Relaxed structures: P4/mbm RbAlF4(001) on C2221 Y3TaO7(010)

2 cells of RbAlF4(001) on 1 of Y3TaO7(010), with [1-10] along [001]; the film is strained by +3.8% and +3.5% in the plane and −1.8% along its normal. The learned potential PET-MAD placed the film on the substrate, for up to three pairs of terminations. DFT then relaxed up to 6 Å on each side of the interface, with the rest of the substrate held and the rest of the film rigid, and the same atoms of each slab alone.

The interface (12 Al, 48 F, 56 O, 12 Rb, 8 Ta and 24 Y atoms), relaxed in r2SCAN+rVV10:
160
Lattice="7.4245 0 0 0 7.4513 0 0 0 53.76" pbc="T T F"
O 1.857 7.445 6.973
Y 1.898 1.614 8.251
Y 1.816 5.825 8.254
O 1.857 3.72 9
O 3.884 1.573 9.3
O 7.311 1.581 9.259
O 3.827 5.861 9.265
O 7.254 5.867 9.307
O 1.857 7.448 9.876
Ta 3.769 0.025 10.438
Ta 7.372 7.423 10.438
Y 0.109 3.518 10.521
Y 3.6 3.925 10.527
O 5.569 7.449 11.207
O 5.569 3.727 11.617
O 0.178 1.525 11.812
O 3.531 5.932 11.817
O 3.42 1.295 11.9
O 1.853 3.727 11.88
O 0.297 6.171 11.909
Y 5.521 1.727 12.914
Y 5.618 5.725 12.913
Y 1.804 1.944 13.28
Y 1.91 5.505 13.285
O 5.568 0 14.281
O 1.856 0 14.383
O 3.9 2.202 14.446
O 7.117 2.353 14.399
O 4.02 5.098 14.399
O 7.236 5.249 14.446
O 1.856 3.726 15.03
Y 3.712 0.195 15.734
Ta 0 3.718 15.734
Ta 3.712 3.733 15.734
Y 0 7.256 15.734
O 5.568 3.726 16.439
O 3.524 2.202 17.022
O 0.188 5.249 17.022
O 5.568 0 17.085
O 0.308 2.353 17.069
O 3.405 5.098 17.069
O 1.856 0 17.186
Y 5.622 1.991 18.167
Y 5.515 5.46 18.167
Y 1.91 1.735 18.535
Y 1.802 5.716 18.535
O 5.568 3.726 19.515
O 4.02 1.372 19.632
O 1.856 3.726 19.616
O 7.117 6.079 19.632
O 7.236 1.524 19.679
O 3.9 5.928 19.679
O 1.856 0 20.263
Ta 3.712 0.008 20.967
Y 0 3.531 20.967
Y 3.712 3.921 20.967
Ta 0 7.444 20.967
O 5.568 0 21.672
O 3.405 1.372 22.302
O 0.188 1.524 22.255
O 5.568 3.726 22.318
O 3.524 5.928 22.255
O 0.308 6.079 22.302
O 1.856 3.726 22.42
Y 5.528 1.78 23.377
Y 5.609 5.67 23.379
Y 1.803 2.008 23.799
Y 1.909 5.442 23.8
O 5.571 0 24.703
O 7.13 2.371 24.848
O 3.917 2.219 24.871
O 4.006 5.085 24.855
O 7.221 5.23 24.873
O 1.856 7.45 25.059
O 1.857 3.723 25.511
Y 3.871 0.268 26.067
Y 7.268 7.178 26.072
Ta 0.027 3.679 26.285
Ta 3.687 3.766 26.286
O 5.569 3.723 26.858
O 3.536 2.134 27.447
O 0.18 5.309 27.449
O 0.258 2.242 27.515
O 3.452 5.193 27.525
O 5.567 7.443 27.525
Y 5.596 2.025 28.617
Y 5.544 5.411 28.619
Rb 1.859 7.434 29.238
Rb 1.859 3.71 29.465
O 5.571 3.717 29.713
F 3.936 1.519 30.29
F 7.217 1.515 30.294
F 3.925 5.911 30.297
F 7.207 5.906 30.291
F 1.862 1.774 31.767
F 0.105 3.71 31.814
F 3.613 3.713 31.814
F 1.857 5.648 31.768
Al 3.745 1.846 32.017
Al 7.404 1.845 32.02
Al 3.739 5.578 32.022
Al 7.399 5.576 32.017
F 5.575 1.908 32.237
F 5.569 5.514 32.239
F 3.739 7.438 32.291
F 7.405 7.437 32.29
F 0.162 2.009 33.744
F 3.562 2.012 33.741
F 0.157 5.411 33.741
F 3.556 5.413 33.745
Rb 1.859 3.711 35.082
Rb 5.572 3.711 35.083
Rb 1.859 7.437 35.083
Rb 5.572 7.437 35.082
F 0.008 1.85 36.398
F 3.715 1.85 36.397
F 0.003 5.576 36.397
F 3.72 5.576 36.398
F 5.572 1.583 38.14
Al 0.005 1.849 38.143
Al 3.717 1.85 38.143
F 1.862 2.117 38.146
F 3.981 3.711 38.143
F 7.162 3.713 38.143
F 1.86 5.309 38.14
Al 0.005 5.575 38.143
Al 3.717 5.575 38.143
F 5.574 5.842 38.146
F 0.269 7.437 38.143
F 3.45 7.439 38.143
F 0.003 1.849 39.888
F 3.719 1.849 39.888
F 0.007 5.575 39.888
F 3.715 5.575 39.888
Rb 1.859 3.711 41.203
Rb 5.572 3.711 41.203
Rb 1.859 7.437 41.203
Rb 5.572 7.437 41.203
F 7.423 1.847 42.55
F 3.712 1.853 42.551
F 0 5.579 42.551
F 3.711 5.573 42.55
Al 0 1.85 44.302
Al 3.712 1.849 44.302
F 5.568 1.801 44.298
F 1.855 1.899 44.294
F 3.725 3.712 44.297
F 7.41 3.712 44.292
F 1.856 5.527 44.298
Al -0.001 5.575 44.302
Al 3.712 5.575 44.302
F 5.567 5.625 44.294
F 0.013 7.438 44.297
F 3.698 7.438 44.292
F 3.71 1.848 46.056
F 7.423 1.853 46.055
F 3.711 5.578 46.055
F 7.422 5.574 46.056
Rb 1.856 3.715 46.73
Rb 5.568 7.441 46.73

The strained slab of P4/mbm RbAlF4(001) alone (12 Al, 48 F and 12 Rb atoms), relaxed in r2SCAN+rVV10:
72
Lattice="7.4245 0 0 0 7.4513 0 0 0 30.24" pbc="T T F"
Rb 5.564 3.705 6.562
Rb 1.852 7.431 6.561
F 3.711 1.84 7.224
F 7.414 1.837 7.224
F 3.703 5.564 7.224
F 7.422 5.567 7.224
F 1.85 1.822 8.977
Al 3.707 1.839 8.974
Al 7.418 1.839 8.974
F 5.562 1.856 8.99
F 3.728 3.701 8.985
F 7.396 3.702 8.981
F 5.562 5.547 8.981
F 1.85 5.581 8.987
Al 3.706 5.564 8.974
Al 7.418 5.565 8.974
F 0.016 7.427 8.987
F 3.684 7.427 8.983
F 3.702 1.838 10.725
F 7.423 1.842 10.725
F 3.709 5.566 10.725
F 7.415 5.561 10.725
Rb 1.854 3.702 12.058
Rb 5.566 3.702 12.059
Rb 1.854 7.428 12.059
Rb 5.566 7.428 12.058
F 0.003 1.841 13.374
F 3.71 1.841 13.373
F 3.715 5.567 13.374
F 7.422 5.567 13.373
F 5.567 1.574 15.116
Al 0 1.841 15.118
Al 3.712 1.841 15.118
F 1.857 2.108 15.122
F 3.976 3.702 15.119
F 7.157 3.704 15.119
F 1.855 5.3 15.116
Al -0.001 5.566 15.118
Al 3.712 5.566 15.118
F 5.569 5.833 15.122
F 0.264 7.428 15.119
F 3.445 7.43 15.119
F 3.714 1.84 16.864
F 7.422 1.84 16.863
F 0.001 5.566 16.864
F 3.71 5.566 16.863
Rb 1.854 3.702 18.178
Rb 5.566 3.702 18.179
Rb 1.854 7.428 18.179
Rb 5.566 7.428 18.178
F 3.707 1.844 19.527
F 7.418 1.838 19.526
F 3.706 5.564 19.526
F 7.419 5.57 19.527
Al 3.706 1.84 21.277
F 5.563 1.792 21.273
Al 7.42 1.841 21.277
F 1.85 1.89 21.27
F 3.72 3.703 21.273
F 7.405 3.703 21.268
F 1.851 5.518 21.273
Al 3.707 5.566 21.277
F 5.562 5.616 21.27
Al 7.418 5.566 21.277
F 0.007 7.429 21.273
F 3.692 7.429 21.268
F 3.705 1.839 23.032
F 7.418 1.844 23.031
F 3.706 5.569 23.031
F 7.417 5.565 23.032
Rb 1.851 3.706 23.706
Rb 5.563 7.431 23.706
